Relaxed structures from a DFT study of Fe on Al's site at the 1/2⟨110⟩ edge dislocation in Al (Fm-3m)

They can include metastable forms and reference structures, such as a clean host or a free molecule. Learned potentials proposed many of the starting structures, and made any amorphous part.

The defect in the dipole's cell (Al743Fe, net moment 0.4 μB), relaxed in PBEsol with the first 502 atoms held:
744
Lattice="44.2214 0 0 0.0733 27.8419 2.4589 0 0 9.8355" pbc="T T T"
Al 5.705 1.381 0.748
Al 17.616 1.38 0.744
Al 8.663 1.494 0.717
Al 11.652 1.538 0.703
Al 14.649 1.497 0.713
Al 26.454 0.918 0.82
Al 23.516 1.069 0.798
Al 2.763 1.239 0.775
Al 20.571 1.227 0.774
Al 23.913 7.932 0.781
Al 21.132 8.079 0.795
Al 18.395 8.247 0.841
Al 4.997 8.258 0.827
Al 7.69 8.405 0.917
Al 15.707 8.394 0.939
Al 10.361 8.413 1.019
Al 13.035 8.398 1.031
Al 7.086 3.719 1.524
Al 16.238 3.718 1.517
Al 10.112 3.793 1.476
Al 13.195 3.79 1.47
Al 25.085 3.265 1.61
Al 22.164 3.411 1.589
Al 4.118 3.578 1.564
Al 19.221 3.568 1.561
Al 25.406 10.202 1.598
Al 22.637 10.352 1.61
Al 3.505 10.539 1.625
Al 19.889 10.521 1.634
Al 28.343 17.11 1.567
Al 25.61 17.272 1.602
Al 22.864 17.443 1.628
Al 0.529 17.454 1.637
Al 3.306 17.599 1.646
Al 20.097 17.596 1.641
Al 6.101 17.719 1.649
Al 17.312 17.719 1.646
Al 8.904 17.8 1.65
Al 11.71 17.828 1.65
Al 14.514 17.8 1.649
Al 6.241 10.697 1.658
Al 17.155 10.689 1.668
Al 8.977 10.79 1.696
Al 11.7 10.8 1.716
Al 14.421 10.78 1.704
Al 11.655 6.036 2.095
Al 8.524 6.027 2.199
Al 14.783 6.018 2.173
Al 32.456 19.421 2.204
Al 35.13 19.397 2.23
Al 5.454 5.922 2.335
Al 17.883 5.912 2.322
Al 29.784 19.413 2.287
Al 37.802 19.424 2.337
Al 23.745 5.62 2.411
Al 20.845 5.761 2.386
Al 24.095 12.63 2.425
Al 21.346 12.799 2.448
Al 27.1 19.546 2.389
Al 40.5 19.578 2.42
Al 24.37 19.717 2.442
Al 1.468 26.739 2.443
Al 22.008 26.727 2.445
Al 4.394 26.88 2.424
Al 19.069 26.879 2.423
Al 7.321 27.003 2.404
Al 16.133 27.007 2.401
Al 4.802 12.976 2.467
Al 18.598 12.964 2.473
Al 7.563 13.094 2.491
Al 10.326 13.146 2.512
Al 13.083 13.143 2.515
Al 15.841 13.085 2.497
Al 43.249 19.729 2.456
Al 1.818 19.867 2.466
Al 21.592 19.866 2.459
Al 4.633 19.992 2.464
Al 18.784 19.995 2.46
Al 7.463 20.091 2.46
Al 10.297 20.148 2.455
Al 13.13 20.15 2.454
Al 15.961 20.096 2.456
Al 27.911 26.417 2.5
Al 24.955 26.569 2.469
Al 22.045 1.147 3.245
Al 4.233 1.311 3.221
Al 19.095 1.305 3.219
Al 7.181 1.444 3.191
Al 16.135 1.446 3.186
Al 10.153 1.526 3.166
Al 13.155 1.528 3.164
Al 22.517 8.003 3.244
Al 25.527 14.91 3.235
Al 24.986 0.992 3.268
Al 19.757 8.16 3.271
Al 6.349 8.34 3.325
Al 17.047 8.333 3.343
Al 22.78 15.08 3.26
Al 20.027 15.244 3.281
Al 3.373 15.255 3.282
Al 6.145 15.385 3.292
Al 17.263 15.379 3.293
Al 8.927 15.467 3.3
Al 11.709 15.494 3.305
Al 14.488 15.464 3.302
Al 26.151 21.96 3.344
Al 41.551 21.98 3.324
Al 0.233 22.114 3.297
Al 23.22 22.108 3.301
Al 3.112 22.243 3.283
Al 20.329 22.245 3.282
Al 5.983 22.359 3.272
Al 8.851 22.444 3.263
Al 14.583 22.448 3.261
Al 17.453 22.364 3.269
Al 11.717 22.477 3.258
Al 9.027 8.428 3.433
Al 38.572 21.845 3.403
Al 11.697 8.394 3.499
Al 14.37 8.41 3.452
Al 29.195 21.825 3.464
Al 32.335 21.783 3.596
Al 35.453 21.777 3.557
Al 11.652 3.796 3.923
Al 20.697 3.488 4.035
Al 17.735 3.647 4
Al 5.596 3.651 4.005
Al 8.59 3.769 3.958
Al 14.726 3.768 3.95
Al 29.711 17.058 4.007
Al 26.977 17.185 4.044
Al 23.627 3.337 4.059
Al 24.019 10.274 4.062
Al 21.261 10.434 4.079
Al 4.874 10.62 4.099
Al 18.521 10.609 4.109
Al 15.787 10.747 4.146
Al 7.609 10.757 4.136
Al 24.239 17.359 4.075
Al 43.371 17.377 4.088
Al 1.915 17.529 4.102
Al 21.483 17.522 4.095
Al 4.702 17.663 4.107
Al 18.706 17.662 4.103
Al 7.502 17.765 4.108
Al 10.307 17.821 4.109
Al 13.113 17.821 4.108
Al 15.914 17.766 4.107
Al 39.931 24.183 4.148
Al 24.828 24.307 4.126
Al 42.873 24.327 4.119
Al 1.567 24.467 4.101
Al 21.895 24.46 4.102
Al 4.472 24.598 4.084
Al 18.979 24.6 4.082
Al 7.372 24.71 4.068
Al 16.072 24.715 4.065
Al 10.271 24.779 4.057
Al 13.17 24.782 4.056
Al 10.341 10.801 4.169
Al 13.059 10.794 4.173
Al 30.812 24.04 4.214
Al 33.891 24.019 4.233
Al 27.795 24.149 4.164
Al 36.945 24.056 4.194
Al 10.096 6.039 4.586
Al 13.213 6.032 4.57
Al 6.968 5.985 4.738
Al 16.353 5.978 4.715
Al 31.12 19.407 4.694
Al 33.794 19.418 4.661
Al 36.464 19.389 4.739
Al 19.376 5.836 4.822
Al 3.973 5.853 4.828
Al 28.445 19.463 4.802
Al 39.144 19.496 4.844
Al 11.724 27.094 4.846
Al 25.187 5.554 4.878
Al 22.299 5.689 4.859
Al 25.473 12.552 4.875
Al 22.72 12.714 4.894
Al 3.424 12.899 4.914
Al 19.973 12.884 4.919
Al 6.181 13.042 4.938
Al 17.221 13.032 4.944
Al 25.742 19.634 4.881
Al 41.868 19.656 4.902
Al 0.419 19.799 4.922
Al 22.986 19.793 4.912
Al 3.223 19.931 4.925
Al 20.191 19.933 4.919
Al 6.047 20.046 4.921
Al 17.374 20.05 4.917
Al 8.88 20.126 4.916
Al 14.546 20.129 4.914
Al 11.713 20.156 4.913
Al 26.432 26.49 4.943
Al 23.481 26.648 4.915
Al 44.226 26.667 4.911
Al 2.931 26.811 4.892
Al 20.538 26.804 4.893
Al 5.857 26.946 4.872
Al 17.601 26.947 4.871
Al 8.787 27.05 4.854
Al 14.664 27.054 4.852
Al 8.945 13.128 4.961
Al 14.462 13.121 4.967
Al 11.705 13.151 4.976
Al 29.393 26.355 4.975
Al 8.663 1.494 5.635
Al 11.652 1.538 5.621
Al 14.649 1.497 5.631
Al 26.454 0.919 5.738
Al 23.516 1.069 5.716
Al 2.763 1.239 5.692
Al 20.571 1.227 5.692
Al 5.705 1.381 5.666
Al 17.616 1.38 5.662
Al 23.913 7.932 5.698
Al 21.132 8.079 5.712
Al 4.997 8.258 5.745
Al 26.903 14.833 5.681
Al 24.154 14.994 5.707
Al 1.99 15.178 5.734
Al 21.405 15.164 5.73
Al 4.758 15.325 5.746
Al 18.647 15.317 5.747
Al 1.674 22.179 5.749
Al 21.772 22.178 5.749
Al 4.548 22.304 5.736
Al 18.89 22.308 5.734
Al 7.418 22.407 5.726
Al 16.018 22.412 5.723
Al 10.284 22.468 5.719
Al 13.15 22.47 5.718
Al 18.395 8.247 5.759
Al 7.69 8.405 5.835
Al 7.536 15.433 5.756
Al 15.876 15.428 5.757
Al 10.318 15.488 5.762
Al 13.099 15.486 5.763
Al 27.652 21.885 5.85
Al 40.076 21.911 5.812
Al 24.678 22.036 5.776
Al 43.008 22.048 5.767
Al 10.361 8.413 5.937
Al 13.035 8.397 5.948
Al 15.707 8.394 5.856
Al 37.025 21.797 5.938
Al 30.769 21.792 6.005
Al 33.892 21.778 6.059
Al 7.086 3.719 6.442
Al 16.238 3.718 6.435
Al 10.112 3.792 6.393
Al 13.195 3.789 6.388
Al 25.085 3.265 6.528
Al 22.164 3.411 6.507
Al 4.118 3.578 6.481
Al 19.221 3.568 6.479
Al 25.406 10.202 6.516
Al 22.637 10.352 6.528
Al 3.505 10.539 6.543
Al 28.343 17.11 6.485
Al 25.61 17.272 6.52
Al 22.864 17.443 6.545
Al 20.435 24.532 6.55
Al 5.922 24.658 6.534
Al 17.525 24.662 6.532
Al 8.822 24.752 6.52
Al 11.72 24.79 6.514
Al 14.621 24.756 6.518
Al 19.889 10.521 6.552
Al 6.241 10.697 6.576
Al 17.155 10.689 6.586
Al 8.977 10.79 6.614
Al 11.7 10.8 6.634
Al 14.421 10.78 6.622
Al 0.529 17.454 6.555
Al 3.306 17.599 6.564
Al 20.097 17.596 6.559
Al 6.101 17.719 6.567
Al 17.312 17.719 6.564
Al 8.904 17.8 6.567
Al 11.71 17.828 6.567
Al 14.514 17.8 6.566
Al 29.296 24.082 6.648
Al 38.444 24.113 6.628
Al 26.307 24.227 6.601
Al 41.407 24.255 6.591
Al 0.112 24.398 6.568
Al 23.359 24.385 6.572
Al 3.02 24.534 6.551
Al 32.348 24.023 6.691
Al 35.428 24.026 6.677
Al 11.655 6.036 7.013
Al 8.525 6.027 7.116
Al 14.782 6.018 7.09
Al 32.456 19.421 7.122
Al 35.13 19.397 7.148
Al 17.883 5.912 7.24
Al 29.784 19.413 7.205
Al 23.745 5.62 7.328
Al 20.845 5.761 7.304
Al 5.454 5.922 7.253
Al 24.095 12.63 7.343
Al 37.801 19.424 7.254
Al 27.1 19.546 7.307
Al 40.499 19.578 7.338
Al 4.394 26.88 7.342
Al 19.069 26.879 7.341
Al 7.321 27.003 7.321
Al 16.133 27.007 7.319
Al 10.255 27.081 7.307
Al 13.195 27.084 7.307
Al 21.346 12.799 7.365
Al 4.802 12.976 7.385
Al 18.598 12.964 7.391
Al 7.563 13.094 7.408
Al 10.326 13.146 7.43
Al 13.083 13.143 7.433
Al 15.841 13.085 7.415
Al 24.37 19.717 7.36
Al 43.249 19.729 7.374
Al 1.818 19.867 7.383
Al 21.592 19.866 7.376
Al 4.633 19.992 7.382
Al 18.784 19.995 7.377
Al 7.463 20.091 7.377
Al 10.297 20.148 7.373
Al 13.13 20.15 7.372
Al 15.961 20.096 7.374
Al 27.911 26.417 7.418
Al 24.955 26.569 7.387
Al 1.468 26.739 7.361
Al 22.008 26.727 7.363
Al 4.233 1.311 8.139
Al 19.095 1.305 8.136
Al 7.181 1.444 8.108
Al 16.135 1.446 8.104
Al 10.153 1.526 8.083
Al 13.154 1.528 8.081
Al 24.986 0.992 8.185
Al 22.045 1.147 8.163
Al 22.518 8.003 8.161
Al 19.757 8.159 8.188
Al 6.349 8.34 8.242
Al 25.527 14.91 8.153
Al 22.78 15.08 8.178
Al 20.027 15.244 8.198
Al 3.373 15.255 8.199
Al 6.145 15.385 8.21
Al 17.263 15.379 8.211
Al 8.927 15.467 8.218
Al 11.709 15.494 8.223
Al 14.488 15.464 8.22
Al 41.551 21.98 8.242
Al 0.233 22.114 8.215
Al 23.22 22.108 8.219
Al 3.112 22.243 8.201
Al 20.329 22.245 8.2
Al 5.983 22.359 8.19
Al 8.851 22.444 8.18
Al 14.583 22.448 8.178
Al 17.453 22.364 8.187
Al 11.717 22.477 8.176
Al 17.047 8.334 8.26
Al 38.571 21.845 8.321
Al 26.151 21.96 8.262
Al 9.026 8.428 8.35
Al 11.697 8.394 8.416
Al 14.37 8.41 8.369
Al 29.195 21.825 8.382
Al 32.335 21.783 8.514
Al 35.454 21.777 8.475
Al 11.652 3.796 8.841
Al 17.735 3.647 8.917
Al 5.597 3.651 8.922
Al 8.59 3.769 8.875
Al 14.726 3.768 8.867
Al 29.711 17.058 8.924
Al 23.627 3.337 8.976
Al 20.697 3.488 8.953
Al 24.019 10.274 8.979
Al 21.261 10.434 8.996
Al 4.874 10.62 9.017
Al 18.522 10.609 9.026
Al 26.977 17.185 8.961
Al 24.239 17.359 8.993
Al 43.371 17.377 9.005
Al 1.915 17.529 9.019
Al 21.483 17.522 9.012
Al 4.702 17.663 9.024
Al 18.706 17.662 9.021
Al 7.502 17.765 9.025
Al 10.307 17.821 9.026
Al 13.113 17.821 9.025
Al 15.914 17.766 9.024
Al 24.828 24.307 9.044
Al 42.874 24.327 9.037
Al 1.567 24.467 9.018
Al 21.895 24.46 9.019
Al 4.472 24.598 9.001
Al 18.979 24.6 8.999
Al 7.372 24.71 8.985
Al 16.072 24.715 8.983
Al 10.271 24.779 8.975
Al 13.17 24.782 8.974
Al 15.787 10.747 9.063
Al 7.609 10.757 9.053
Al 10.341 10.801 9.086
Al 13.059 10.794 9.09
Al 30.812 24.04 9.132
Al 27.795 24.149 9.081
Al 36.945 24.057 9.111
Al 39.931 24.182 9.066
Al 33.891 24.019 9.151
Al 10.095 6.039 9.503
Al 13.213 6.032 9.488
Al 16.352 5.978 9.631
Al 31.12 19.407 9.612
Al 33.794 19.418 9.578
Al 19.376 5.836 9.739
Al 3.973 5.853 9.745
Al 6.968 5.985 9.654
Al 36.464 19.389 9.656
Al 28.445 19.463 9.719
Al 25.187 5.554 9.795
Al 22.299 5.689 9.777
Al 25.473 12.552 9.792
Al 22.72 12.714 9.812
Al 3.424 12.899 9.832
Al 19.973 12.884 9.837
Al 39.145 19.496 9.761
Al 25.742 19.634 9.798
Al 41.868 19.656 9.819
Al 0.419 19.799 9.839
Al 22.986 19.793 9.829
Al 3.223 19.932 9.842
Al 20.191 19.933 9.836
Al 6.047 20.046 9.838
Al 17.374 20.05 9.834
Al 8.88 20.126 9.833
Al 14.546 20.129 9.831
Al 11.713 20.156 9.83
Al 23.481 26.648 9.833
Al 44.226 26.667 9.828
Al 2.931 26.811 9.81
Al 20.538 26.804 9.81
Al 5.857 26.946 9.79
Al 17.601 26.948 9.788
Al 8.787 27.05 9.771
Al 11.724 27.094 9.764
Al 14.664 27.054 9.77
Al 6.181 13.042 9.855
Al 17.221 13.032 9.861
Al 8.945 13.128 9.878
Al 14.462 13.122 9.884
Al 11.705 13.151 9.893
Al 29.393 26.355 9.893
Al 26.432 26.49 9.86
Al 26.903 14.833 10.599
Al 24.154 14.994 10.624
Al 21.405 15.164 10.648
Al 7.418 22.407 10.643
Al 16.018 22.412 10.64
Al 10.284 22.468 10.636
Al 13.15 22.47 10.635
Al 1.99 15.178 10.651
Al 4.758 15.325 10.664
Al 18.647 15.317 10.664
Al 7.536 15.433 10.673
Al 15.876 15.428 10.674
Al 10.318 15.488 10.68
Al 13.099 15.486 10.681
Al 40.076 21.911 10.729
Al 24.677 22.036 10.693
Al 43.008 22.048 10.684
Al 1.674 22.179 10.666
Al 21.772 22.178 10.667
Al 4.548 22.304 10.654
Al 18.89 22.308 10.651
Al 27.652 21.885 10.767
Al 30.769 21.792 10.922
Al 37.025 21.797 10.855
Al 33.892 21.778 10.976
Al 17.525 24.662 11.449
Al 8.822 24.751 11.437
Al 11.72 24.79 11.431
Al 14.621 24.756 11.435
Al 38.444 24.113 11.545
Al 26.307 24.227 11.519
Al 41.407 24.255 11.508
Al 0.112 24.398 11.485
Al 23.359 24.385 11.489
Al 3.02 24.534 11.468
Al 20.435 24.532 11.468
Al 5.922 24.658 11.452
Al 32.348 24.023 11.608
Al 35.428 24.026 11.594
Al 29.296 24.082 11.565
Al 10.255 27.081 12.225
Al 13.195 27.084 12.224
Al 29.397 0.8 0.841
Al 38.191 0.84 0.837
Al 41.116 0.964 0.817
Al 44.046 1.098 0.795
Al 29.566 7.707 0.783
Al 32.425 7.671 0.8
Al 26.732 7.804 0.783
Al 40.832 7.843 0.786
Al 43.673 7.962 0.772
Al 2.246 8.104 0.788
Al 32.338 0.739 0.855
Al 35.275 0.754 0.851
Al 35.273 7.67 0.878
Al 37.992 7.728 0.866
Al 31.078 17.028 1.534
Al 33.796 17.013 1.527
Al 33.809 3.046 1.649
Al 27.998 3.14 1.628
Al 30.907 3.062 1.639
Al 36.695 3.124 1.643
Al 39.581 3.193 1.628
Al 42.489 3.307 1.603
Al 1.184 3.436 1.588
Al 30.996 10.006 1.59
Al 33.781 9.997 1.583
Al 28.199 10.078 1.595
Al 39.419 10.118 1.585
Al 42.194 10.23 1.593
Al 0.747 10.375 1.606
Al 36.522 17.029 1.553
Al 39.258 17.134 1.589
Al 41.995 17.296 1.619
Al 36.603 9.929 1.652
Al 29.509 5.394 2.433
Al 32.406 5.364 2.449
Al 26.631 5.493 2.426
Al 40.925 5.544 2.429
Al 43.831 5.653 2.405
Al 2.507 5.785 2.388
Al 32.407 12.323 2.398
Al 35.193 12.284 2.401
Al 37.962 12.347 2.409
Al 29.631 12.372 2.403
Al 26.857 12.48 2.41
Al 40.742 12.503 2.417
Al 43.506 12.651 2.429
Al 2.045 12.817 2.445
Al 35.288 5.444 2.471
Al 38.032 5.511 2.465
Al 30.883 26.312 2.529
Al 33.882 26.285 2.537
Al 36.864 26.337 2.52
Al 39.815 26.457 2.49
Al 42.756 26.598 2.463
Al 1.295 1.167 3.244
Al 30.989 7.678 3.245
Al 33.908 7.663 3.246
Al 28.15 7.752 3.242
Al 39.353 7.776 3.237
Al 25.32 7.866 3.239
Al 42.26 7.898 3.233
Al 0.851 8.033 3.237
Al 31.043 14.684 3.192
Al 33.803 14.653 3.184
Al 36.558 14.664 3.203
Al 28.281 14.767 3.212
Al 39.315 14.78 3.224
Al 42.075 14.933 3.249
Al 33.81 0.734 3.311
Al 30.863 0.754 3.304
Al 36.734 0.807 3.3
Al 27.924 0.853 3.29
Al 39.652 0.897 3.283
Al 42.587 1.024 3.26
Fe 36.63 7.694 3.254
Al 3.628 8.178 3.261
Al 0.611 15.097 3.267
Al 2.647 3.507 4.035
Al 35.253 9.906 4.022
Al 32.432 9.972 4.042
Al 37.956 9.971 4.023
Al 40.766 10.146 4.044
Al 32.44 17.012 3.986
Al 35.159 17.011 3.994
Al 37.888 17.067 4.029
Al 32.352 3.034 4.098
Al 29.455 3.093 4.093
Al 35.256 3.09 4.097
Al 26.543 3.2 4.079
Al 38.137 3.165 4.087
Al 41.046 3.234 4.069
Al 43.945 3.369 4.054
Al 29.604 10.037 4.055
Al 26.804 10.136 4.054
Al 43.576 10.301 4.061
Al 2.125 10.456 4.072
Al 40.623 17.209 4.065
Al 36.663 5.473 4.837
Al 33.779 5.332 4.907
Al 28.069 5.442 4.89
Al 30.938 5.364 4.9
Al 39.553 5.462 4.894
Al 42.398 5.591 4.875
Al 1.056 5.721 4.857
Al 31.022 12.335 4.858
Al 33.804 12.303 4.851
Al 36.579 12.302 4.852
Al 28.242 12.421 4.864
Al 39.353 12.43 4.865
Al 42.125 12.57 4.88
Al 0.667 12.736 4.894
Al 41.287 26.527 4.934
Al 32.381 26.288 4.994
Al 35.381 26.299 4.99
Al 38.339 26.39 4.964
Al 35.27 7.678 5.617
Al 37.991 7.736 5.607
Al 32.425 14.657 5.641
Al 35.181 14.658 5.648
Al 38.196 0.834 5.745
Al 41.122 0.957 5.73
Al 44.05 1.095 5.712
Al 29.566 7.712 5.705
Al 32.423 7.657 5.695
Al 26.732 7.805 5.698
Al 40.834 7.829 5.681
Al 43.673 7.967 5.694
Al 2.246 8.105 5.703
Al 29.664 14.714 5.658
Al 37.935 14.72 5.67
Al 40.695 14.846 5.693
Al 43.45 15.012 5.716
Al 32.335 0.733 5.768
Al 35.272 0.75 5.761
Al 29.395 0.797 5.758
Al 33.798 17.007 6.444
Al 27.998 3.141 6.544
Al 36.695 3.09 6.543
Al 39.593 3.176 6.542
Al 42.495 3.299 6.524
Al 1.183 3.437 6.503
Al 31.015 9.998 6.502
Al 33.831 9.971 6.493
Al 28.199 10.082 6.513
Al 39.374 10.091 6.492
Al 42.177 10.221 6.503
Al 0.746 10.38 6.523
Al 31.078 17.027 6.451
Al 36.522 17.025 6.469
Al 39.256 17.128 6.505
Al 41.994 17.294 6.536
Al 33.803 3.033 6.563
Al 30.903 3.053 6.559
Al 36.604 10.026 6.551
Al 35.237 5.377 7.316
Al 38.09 5.443 7.307
Al 26.627 5.493 7.342
Al 40.964 5.529 7.347
Al 43.835 5.654 7.325
Al 2.51 5.785 7.304
Al 32.411 12.315 7.312
Al 35.188 12.325 7.317
Al 29.63 12.37 7.32
Al 37.968 12.385 7.325
Al 26.857 12.48 7.328
Al 40.741 12.497 7.332
Al 43.509 12.65 7.346
Al 32.37 5.346 7.369
Al 29.505 5.396 7.355
Al 2.046 12.818 7.363
Al 30.883 26.311 7.447
Al 36.864 26.336 7.435
Al 39.819 26.453 7.406
Al 42.757 26.596 7.379
Al 33.881 26.28 7.454
Al 42.274 7.899 8.15
Al 31.045 14.681 8.107
Al 33.8 14.661 8.1
Al 36.557 14.682 8.122
Al 28.283 14.765 8.128
Al 39.318 14.784 8.141
Al 33.803 0.729 8.231
Al 30.867 0.757 8.225
Al 36.735 0.788 8.216
Al 27.928 0.854 8.209
Al 39.659 0.89 8.202
Al 42.582 1.027 8.182
Al 1.292 1.169 8.163
Al 30.977 7.68 8.164
Al 33.816 7.661 8.167
Al 36.631 7.698 8.159
Al 28.141 7.752 8.16
Al 39.445 7.782 8.152
Al 25.32 7.866 8.156
Al 0.86 8.033 8.155
Al 3.629 8.178 8.179
Al 42.073 14.93 8.164
Al 0.608 15.095 8.184
Al 32.439 17.017 8.903
Al 35.158 17.009 8.912
Al 37.889 17.066 8.947
Al 32.357 3.043 9.022
Al 29.452 3.096 9.011
Al 35.249 3.051 9.014
Al 38.143 3.126 9.002
Al 26.543 3.2 8.996
Al 41.037 3.244 8.993
Al 43.947 3.372 8.972
Al 2.647 3.507 8.953
Al 29.598 10.037 8.969
Al 32.398 9.989 8.96
Al 35.206 9.977 9.008
Al 37.999 10.038 9.008
Al 26.8 10.137 8.974
Al 40.799 10.164 8.961
Al 43.583 10.302 8.974
Al 2.129 10.457 8.991
Al 40.624 17.212 8.981
Al 28.068 5.438 9.807
Al 30.956 5.372 9.826
Al 33.836 5.36 9.838
Al 36.663 5.38 9.769
Al 39.491 5.488 9.821
Al 42.379 5.597 9.8
Al 1.058 5.718 9.774
Al 31.017 12.342 9.774
Al 33.798 12.318 9.769
Al 36.578 12.341 9.788
Al 28.241 12.42 9.783
Al 39.355 12.44 9.784
Al 42.127 12.576 9.797
Al 0.667 12.735 9.814
Al 32.378 26.285 9.912
Al 35.378 26.301 9.908
Al 38.343 26.391 9.881
Al 41.289 26.524 9.851
Al 29.663 14.716 10.577
Al 32.423 14.664 10.562
Al 35.178 14.665 10.572
Al 37.938 14.726 10.594
Al 40.696 14.852 10.614
Al 43.452 15.014 10.635
